Relaxed structures from a DFT study of a free-standing (001) film of 10 cation layers cut from anatase (I41/amd) TiO2; bare

They can include metastable forms, forms that only their symmetry keeps from distorting, and reference structures, such as a clean host or a free molecule. Many lattices were held, and may come from another functional. Learned potentials proposed many of the starting structures, and made any amorphous part.

A film (20 O and 10 Ti atoms), relaxed in r2SCAN+rVV10:
30
Lattice="3.7747 0 0 0 3.7747 0 0 0 36.4" pbc="T T F"
O 3.772 2.053 6.995
Ti 3.772 3.705 7.547
O 1.884 0.157 7.908
O 3.771 3.662 9.469
Ti 1.886 0.01 9.862
O 1.882 1.864 10.273
O 1.89 3.759 11.849
Ti 1.887 1.871 12.251
O 0.001 1.871 12.65
O 1.888 1.871 14.234
Ti 0.001 1.87 14.632
O 0 3.758 15.03
O 0.004 1.87 16.612
Ti 0.004 3.758 17.01
O 1.891 3.758 17.409
O 0.004 3.759 18.991
Ti 1.891 3.758 19.39
O 1.891 1.871 19.788
O 1.894 3.759 21.371
Ti 1.894 1.871 21.769
O 0.006 1.871 22.167
O 1.894 1.874 23.75
Ti 0.006 1.872 24.149
O 0.008 3.761 24.551
O 0.005 1.866 26.127
Ti 0.008 0.013 26.538
O 1.894 3.665 26.93
O 0.007 0.159 28.492
Ti 1.894 3.707 28.853
O 1.894 2.055 29.405
